Relaxed structures: CaRu on amorphous ZrO2

The learned potential PET-MAD made the oxide and the electrode by melting and quenching. DFT then relaxed the atoms toward forces of 0.1 eV/Å.

A periodic stack of oxide and electrode (Ca22O84Ru21Zr42), relaxed in r2SCAN:
169
Lattice="10.5 0 0 0 10.5 0 0 0 25.0694" pbc="T T T"
O 10.236 8.095 0.092
Zr 0.407 10.076 0.13
Zr 7.726 1.635 0.371
Zr 3.862 10.197 0.405
Zr 6.551 8.35 0.452
Zr 3.504 3.238 0.767
O 7.301 3.725 0.782
O 5.565 6.534 0.906
O 10.019 4.774 1.07
O 6.996 10.279 1.062
O 9.561 2.219 1.19
O 1.651 2.634 1.187
Zr 9.485 6.657 1.4
O 4.556 1.421 1.461
O 2.084 10.264 1.55
O 2.299 7.468 1.641
O 4.799 8.869 1.602
O 7.943 8.139 2.044
O 3.86 4.655 2.1
O 10.2 10.172 2.229
Zr 4.011 6.847 2.404
O 7.498 1.68 2.536
Zr 8.576 3.594 2.545
Zr 0.994 1.496 2.766
Zr 8.189 10.045 2.758
O 8.414 5.683 3.012
Zr 1.486 8.692 3.02
O 10.387 7.409 3.097
Zr 5.21 1.248 3.432
O 3.017 2.249 3.513
O 10.342 3.1 3.468
O 3.405 8.413 3.786
O 2.467 5.902 3.936
O 5.588 3.036 4.134
O 6.619 10.262 4.094
O 5.067 6.073 4.159
O 1.458 0.001 4.317
Zr 3.661 4.191 4.276
Zr 8.948 6.894 4.517
O 8.155 3.52 4.583
O 8.969 9.153 4.699
O 4.121 0.415 4.987
O 1.228 8.176 5.349
O 1.693 3.81 5.386
Zr 2.322 1.698 5.476
Zr 10.102 3.415 5.49
O 10.061 5.637 5.649
Zr 3.294 9.117 5.648
Zr 1.742 6.041 5.747
O 7.313 7.362 5.662
Zr 7.2 9.542 5.933
Zr 6.711 3.192 5.973
Zr 5.312 6.627 6.012
O 0.029 1.465 6.15
Zr 0.137 9.846 6.104
O 4.044 2.793 6.188
O 5.27 8.867 6.356
O 6.78 1.189 6.571
O 3.315 7.201 6.735
O 5.932 4.88 6.803
O 2.312 10.479 6.894
O 8.544 3.477 7.019
O 8.775 9.777 7.239
Ca 4.65 0.918 7.477
Ca 3.799 4.221 7.836
Ca 8.835 1.484 7.948
Ca 9.417 5.003 8.44
Ca 2.388 7.268 8.97
Ca 1.622 0.445 9.214
Ca 9.136 9.088 9.579
Ru 1.419 3.606 9.716
Ru 3.466 2.381 10.092
Ca 6.581 3.07 10.222
Ru 9.896 2.546 10.43
Ca 5.438 9.731 11.133
Ca 10.453 5.757 11.708
Ru 8.161 0.917 11.898
Ca 3.426 4.588 11.919
Ru 10.471 0.395 11.997
Ru 2.493 1.103 12.114
Ru 4.813 1.801 12.058
Ru 8.496 3.563 12.241
Ca 6.675 6.259 12.172
Ru 0.753 2.989 12.373
Ca 2.451 8.391 12.787
Ca 8.998 8.775 13.439
Ru 6.603 2.625 13.461
Ru 6.599 0.139 13.772
Ru 5.025 8.731 14.041
Ru 1.234 0.053 14.121
Ru 4.063 0.502 14.121
Ru 8.729 5.24 14.231
Ru 2.115 2.353 14.259
Ru 4.353 3.211 14.443
Ru 0.403 4.454 14.37
Ca 9.382 1.681 14.52
Ru 4.749 6.356 14.501
Ru 2.673 5.157 14.575
Ru 6.512 4.734 14.808
Ca 6.95 7.562 16.032
Ca 0.267 6.698 16.241
Ca 3.236 8.806 16.278
Ca 5.716 1.696 16.681
Ca 8.483 3.995 16.931
Ca 1.722 1.968 17.101
Ca 4.157 4.917 17.186
O 10.284 2.804 18.006
O 1.685 6.244 18.017
O 9.386 5.694 18.14
O 7.408 7.737 18.222
O 7.49 2.399 18.406
O 4.7 3.075 18.42
O 3.279 8.75 18.627
Zr 0.635 4.587 18.882
O 5.736 0.017 18.995
O 9.12 10.464 19.047
O 2.647 1.2 19.076
O 4.464 5.986 19.413
Zr 7.392 9.358 19.394
Zr 9.156 2.008 19.504
Zr 2.751 6.959 19.515
Zr 8.241 6.419 19.657
Zr 3.866 10.299 19.843
Zr 3.182 3.063 19.924
Zr 6.064 2.802 19.962
O 6.927 4.788 20.143
O 9.154 8.165 20.146
O 9.748 3.924 20.32
O 1.915 5.011 20.376
Zr 0.021 9.59 20.516
O 6.538 7.577 20.648
O 1.352 7.977 20.623
O 10.101 1.004 21.217
O 4.474 1.46 21.167
O 7.862 2.256 21.192
Zr 5.406 5.807 21.279
O 2.02 10.207 21.34
O 4.571 3.956 21.38
O 7.326 10.044 21.387
O 4.22 8.953 21.453
O 2.054 2.914 21.809
O 8.73 6.133 21.829
O 3.335 6.497 21.925
Zr 8.711 4.021 22.104
Zr 2.379 8.31 22.405
Zr 6.083 8.689 22.399
Zr 1.863 5.004 22.53
O 10.029 9.287 22.512
Zr 8.612 0.631 22.655
Zr 2.224 1.193 22.716
O 6.797 4.244 22.841
Zr 5.324 2.528 22.872
O 1.005 6.904 23.049
O 10.458 4.521 23.109
O 5.814 6.716 23.1
Zr 9.408 7.439 23.271
O 6.736 1.282 23.616
O 8.966 2.594 23.663
O 7.684 8.668 23.678
O 3.779 1.459 24.004
O 2.262 9.595 24.05
O 0.822 1.346 24.074
O 5.119 9.246 24.144
O 2.212 4.127 24.331
O 4.856 3.889 24.439
O 9.065 0.212 24.628
Zr 6.424 5.184 24.681
Zr 0.207 3.302 24.844
O 8.144 6.448 24.824

A periodic stack of oxide and electrode (Ca22O84Ru21Zr42), relaxed in r2SCAN:
169
Lattice="10.5 0 0 0 10.5 0 0 0 24.8361" pbc="T T T"
O 4.131 3.012 0.039
O 9.321 3.7 0.016
Zr 3.777 8.089 0.076
O 4.685 9.976 0.063
Zr 2.612 5.155 0.165
Zr 8.092 2.088 0.305
Zr 6.822 5.822 0.36
O 4.72 6.045 0.562
O 7.226 7.952 0.627
O 0.932 0.853 0.66
O 6.163 1.39 0.829
O 8.658 0.246 0.928
Zr 2.22 2.48 1.015
O 6.893 3.879 1.079
O 8.689 6.028 1.319
O 2.429 7.008 1.404
O 1.006 4.307 1.743
O 9.845 8.769 1.927
O 3.703 1.25 2.049
Zr 5.218 3.066 1.954
O 3.389 4.236 2.112
O 4.496 8.329 2.074
Zr 5.304 10.332 2.06
Zr 9.525 4.377 2.168
Zr 10.253 0.37 2.304
O 9.143 2.309 2.296
O 6.471 6.391 2.628
Zr 8.15 7.693 2.585
Zr 4.316 6.273 2.687
Zr 1.082 7.736 2.89
O 1.379 1.955 2.993
O 6.897 9.392 3.044
O 1.48 9.724 3.095
O 5.901 1.747 3.349
O 5.296 4.371 3.622
O 9.868 6.794 3.588
Zr 1.934 3.968 3.843
O 8.023 4.218 3.753
O 2.426 6.128 3.763
Zr 2.715 0.68 3.973
O 4.424 10.047 4.05
O 10.452 4.009 4.107
O 9.659 0.538 4.302
Zr 9.01 2.478 4.619
O 3.316 2.569 4.611
Zr 6.821 5.483 4.682
O 4.874 6.933 4.685
O 7.621 7.504 4.702
Zr 5.844 8.693 4.717
Zr 5.472 2.649 5.134
Zr 9.645 7.169 5.681
O 7.38 2.17 5.773
Zr 2.406 6.586 5.812
O 2.099 4.551 5.859
O 2.122 0.355 5.977
O 5.84 4.455 6.119
O 10.289 2.321 6.199
O 8.508 5.543 6.265
Zr 0.025 0.204 6.359
O 4.743 1.417 6.535
O 9.464 8.919 6.579
O 5.903 9.292 6.59
O 0.703 6.616 6.922
O 3.421 7.821 7.041
Zr 3.837 9.96 7.06
Ca 2.782 2.596 7.18
Ca 0.019 4.407 7.172
Ca 6.719 0.9 7.728
Ca 7.077 4.467 7.98
Ca 5.597 7.662 8.295
Ru 9.887 1.468 8.412
Ca 8.988 8.982 8.855
Ca 2.442 7.243 9.066
Ru 4.092 10.19 9.413
Ru 3.285 4.204 9.775
Ru 0.91 3.513 9.948
Ru 8.993 3.463 9.898
Ca 1.368 0.335 10.198
Ru 4.448 2.042 10.169
Ru 8.493 0.976 10.302
Ru 4.879 5.631 10.564
Ru 6.374 10.088 10.706
Ru 6.598 2.536 10.765
Ca 10.116 6.098 10.839
Ru 7.437 5.034 10.919
Ru 7.077 7.4 10.98
Ru 4.679 8.222 10.966
Ru 2.449 2.5 11.556
Ru 4.285 0.29 12.086
Ca 9.654 2.767 12.457
Ca 8.957 9.544 12.499
Ru 6.693 1.04 12.75
Ca 2.717 4.992 12.738
Ru 5.886 4.366 12.797
Ru 5.135 6.626 12.883
Ru 5.935 8.973 13.071
Ru 4.457 2.549 13.167
Ca 2.929 8.574 13.407
Ca 7.986 6.357 13.752
Ca 1.953 1.231 14.111
Ru 5.026 0.616 14.609
Ca 7.192 2.897 14.918
Ca 7.357 9.785 15.775
Ca 4.971 6.625 16.008
Ca 4.044 3.081 16.122
Ca 10.125 1.588 17.213
O 3.287 5.007 17.23
Ca 3.807 10.236 17.27
O 8.323 0.193 17.834
Ca 8.044 5.703 17.962
O 5.772 6.19 18.198
Zr 6.928 1.695 18.286
O 8.46 3.049 18.337
Zr 1.634 5.716 18.34
O 1.692 7.637 18.375
O 5.048 2.746 18.502
O 0.704 2.789 18.748
O 5.651 0.005 18.848
Zr 4.621 4.718 18.835
O 0.609 10.244 18.83
O 10.232 5.351 18.91
O 8.08 7.901 19.074
Zr 5.944 8.465 19.213
O 3.043 0.117 19.475
Zr 9.248 9.676 19.485
O 2.907 5.43 19.82
Zr 9.634 3.653 19.915
O 4.023 8.091 19.891
Zr 2.001 8.836 19.981
Zr 1.327 1.371 20.055
O 9.616 1.261 20.337
O 7.915 5.056 20.27
Zr 4.717 1.228 20.399
O 6.752 2.048 20.476
O 3.045 2.41 20.505
O 10.201 8.235 20.711
O 5.169 4.874 20.802
O 6.29 7.233 20.937
O 7.791 9.917 20.896
Zr 8.457 6.93 21.012
O 0.844 3.246 21.513
Zr 4.114 6.546 21.463
O 2.212 7.468 21.532
O 1.331 10.352 21.519
Zr 6.679 3.914 21.838
O 8.77 3.328 21.864
Zr 8.277 1.177 21.951
O 9.956 5.871 21.992
O 4.956 0.111 22.058
O 4.859 2.691 22.2
Zr 6.205 8.934 22.169
Zr 2.864 3.222 22.402
O 3.278 5.153 22.823
Zr 0.726 7.394 22.848
O 8.004 7.881 22.78
O 4.73 7.735 23.04
Zr 10.308 4.174 23.164
O 7.018 2.336 23.341
O 6.904 5.247 23.281
O 9.698 1.145 23.368
O 7.199 10.373 23.439
O 2.869 1.306 23.478
Zr 1.162 0.106 23.551
O 10.264 8.96 23.686
Zr 5.05 1.292 23.833
O 1.541 3.43 24.038
O 2.166 8.847 23.967
O 0.76 5.87 24.121
Zr 8.446 9.157 24.439

A periodic stack of oxide and electrode (Ca22O84Ru21Zr42), relaxed in r2SCAN:
169
Lattice="10.5 0 0 0 10.5 0 0 0 24.7688" pbc="T T T"
O 4.886 2.538 0.103
Zr 7.351 5.614 0.414
Zr 9.321 8.923 0.44
O 2.918 0.363 0.491
Zr 4.048 7.406 0.452
O 5.243 9.11 0.583
O 9.073 1.976 0.669
Zr 10.07 3.936 0.724
O 1.453 2.589 0.915
Zr 6.979 2.393 1.033
O 7.746 7.797 1.146
O 2.263 8.216 1.088
O 0.396 10.389 1.206
O 5.557 6.344 1.29
O 1.161 4.961 1.569
O 10.295 7.795 1.738
O 5.796 0.861 1.796
O 6.512 4.231 1.873
O 3.609 3.893 2.04
O 8.925 5.478 1.986
O 8.405 10.06 2.016
Zr 2.255 9.912 2.198
Zr 6.419 9.513 2.258
Zr 1.446 6.693 2.456
Zr 9.765 1.138 2.552
O 3.596 6.903 2.673
O 10.153 3.195 2.813
Zr 4.905 5.203 2.879
Zr 1.863 3.264 3.047
O 7.839 2.006 3.116
Zr 8.681 7.223 3.088
O 1.43 1.079 3.333
O 4.066 9.737 3.279
Zr 8.128 4.064 3.376
O 6.647 7.981 3.637
O 1.736 8.564 3.849
O 2.206 5.106 3.974
O 0.08 6.55 3.957
O 6.063 4.03 4.222
O 6.514 0.018 4.284
O 3.694 2.475 4.391
O 8.133 5.823 4.487
O 9.644 0.826 4.644
Zr 3.747 7.768 4.656
Zr 4.476 0.64 4.787
O 8.993 8.497 4.783
O 4.638 5.961 4.873
Zr 7.764 1.434 5.211
O 1.083 3.082 5.158
O 8.26 3.379 5.51
Zr 0.363 7.937 5.462
Zr 7.048 8.755 5.549
Zr 1.056 0.978 5.574
Zr 4.823 3.774 5.752
Zr 1.498 4.926 5.822
O 4.94 8.98 5.809
O 2.922 0.293 6.015
O 5.677 1.833 6.09
O 2.36 7.317 6.064
Zr 7.729 5.262 6.421
O 0.524 9.717 6.536
O 0.007 6.153 6.587
O 7.681 10.399 6.718
O 3.151 4.423 6.814
O 7.266 7.224 6.848
O 6.062 4.478 7.29
Ca 2.583 9.047 7.794
Ca 5.944 0.763 8.169
Ca 9.546 10.488 8.352
Ca 4.062 5.192 8.78
Ca 10.345 6.013 8.866
Ca 7.067 7.836 9.033
Ca 7.256 3.954 9.46
Ca 2.418 1.845 10.072
Ru 0.487 8.74 10.411
Ru 7.495 1.028 10.621
Ru 4.647 7.4 10.601
Ru 2.214 6.883 10.661
Ru 5.378 10.01 10.805
Ru 2.978 9.351 10.91
Ru 5.363 2.107 11.242
Ru 9.025 7.428 11.194
Ca 9.873 2.584 11.339
Ru 0.795 5.199 11.537
Ru 6.456 5.982 11.618
Ru 8.988 10.011 11.603
Ru 6.885 8.478 11.86
Ru 1.02 10.44 12.111
Ru 6.98 3.718 12.222
Ru 3.598 0.815 12.418
Ca 3.717 4.46 12.358
Ru 9.036 5.514 12.567
Ca 0.919 7.497 13.152
Ca 4.261 8.141 13.174
Ca 6.851 0.828 13.411
Ru 1.754 1.919 13.626
Ru 0.945 4.066 13.734
Ru 9.933 0.94 13.821
Ru 9.012 3.059 14.06
Ca 8.542 8.415 14.229
Ca 6.63 5.287 14.702
Ru 9.54 5.36 14.836
Ca 4.241 2.184 15.415
Ca 1.495 10.117 15.615
Ca 5.337 9.059 16.173
Ca 1.822 6.229 16.602
Ca 8.23 1.969 16.743
Ca 1.237 2.672 16.69
O 3.478 2.35 17.721
Ca 8.581 7.269 17.669
O 1.322 0.526 17.826
O 1.68 4.468 18.074
O 9.912 2.704 18.154
O 2.685 7.609 18.159
O 4.873 9.161 18.27
Zr 3.458 0.383 18.422
O 8.361 5.179 18.409
O 4.637 5.541 18.472
O 0.117 6.683 18.513
Zr 10.234 4.63 18.877
O 8.088 0.807 18.959
Zr 3.556 3.908 19.077
O 5.317 0.861 19.318
Zr 10.394 1.026 19.339
O 6.682 7.441 19.255
Zr 4.391 7.453 19.322
Zr 6.584 5.146 19.39
Zr 6.643 9.71 19.455
Zr 1.256 8.006 19.559
O 10.373 9.512 19.764
Zr 6.79 2.162 19.911
O 2.651 9.734 19.968
O 1.347 2.167 20.159
O 5.152 3.474 20.33
O 2.65 4.498 20.81
O 2.849 7.318 20.787
O 10.18 4.474 20.877
O 5.203 8.738 20.896
O 5.273 6.041 21.086
O 7.867 9.098 21.159
O 9.57 0.985 21.373
O 7.919 5.859 21.368
O 0.25 7.558 21.361
O 7.301 2.57 21.804
Zr 1.248 3.329 21.776
Zr 6.691 7.471 21.763
Zr 3.283 9.37 21.893
Zr 9.827 9.418 21.867
Zr 6.232 4.331 22.223
Zr 3.206 5.892 22.385
Zr 9.834 6.035 22.367
O 4.422 0.218 22.664
O 1.459 10.031 22.691
O 1.265 5.263 22.812
O 4.327 4.285 22.954
Zr 8.569 1.744 23.163
O 2.374 2.366 23.23
O 3.737 7.802 23.185
O 9.175 7.957 23.326
O 10.36 2.777 23.414
O 6.427 6.375 23.47
O 9.634 10.491 23.731
O 7.244 3.735 24.09
O 6.973 0.917 24.151
Zr 1.138 0.978 24.214
O 9.283 5.387 24.198
Zr 4.931 0.534 24.535
O 3.19 5.691 24.584
Zr 3.249 3.622 24.733
